Relaxed crystal structures

AlB (R3m), relaxed in r2SCAN:
{"group": "R3m", "cell": {"a": 2.997, "c": 17.12}, "sites": [["Al", "3a", 0, 0, 0], ["Al", "3a", 0, 0, 0.4617], ["B", "3a", 0, 0, 0.2232], ["B", "3a", 0, 0, 0.8769]]}

MoCrAl2B2 (Amm2), relaxed in r2SCAN:
{"group": "Amm2", "cell": {"a": 3.031, "b": 3.108, "c": 13.868}, "sites": [["Mo", "2a", 0, 0, 0], ["Cr", "2b", 0.5, 0, 0.174], ["Al", "2a", 0, 0, 0.7793], ["Al", "2b", 0.5, 0, 0.3877], ["B", "2a", 0, 0, 0.6235], ["B", "2b", 0.5, 0, 0.5582]]}

MoCrAl2B2 (Amm2), relaxed in PBEsol:
{"group": "Amm2", "cell": {"a": 3.027, "b": 3.093, "c": 13.866}, "sites": [["Mo", "2a", 0, 0, 0], ["Cr", "2b", 0.5, 0, 0.1732], ["Al", "2a", 0, 0, 0.7787], ["Al", "2b", 0.5, 0, 0.3878], ["B", "2a", 0, 0, 0.6229], ["B", "2b", 0.5, 0, 0.558]]}

MoAlB (Cmcm), relaxed in PBEsol:
{"group": "Cmcm", "cell": {"a": 3.188, "b": 13.956, "c": 3.092}, "sites": [["Mo", "4c", 0, 0.089, 0.25], ["Al", "4c", 0, 0.3016, 0.25], ["B", "4c", 0, 0.4666, 0.25]]}

Cr2IrAl2B2 (Cmmm), relaxed in r2SCAN:
{"group": "Cmmm", "cell": {"a": 2.935, "b": 16.908, "c": 2.955}, "sites": [["Cr", "4i", 0, 0.1841, 0], ["Ir", "2a", 0, 0, 0], ["Al", "4j", 0, 0.4113, 0.5], ["B", "4j", 0, 0.2789, 0.5]]}
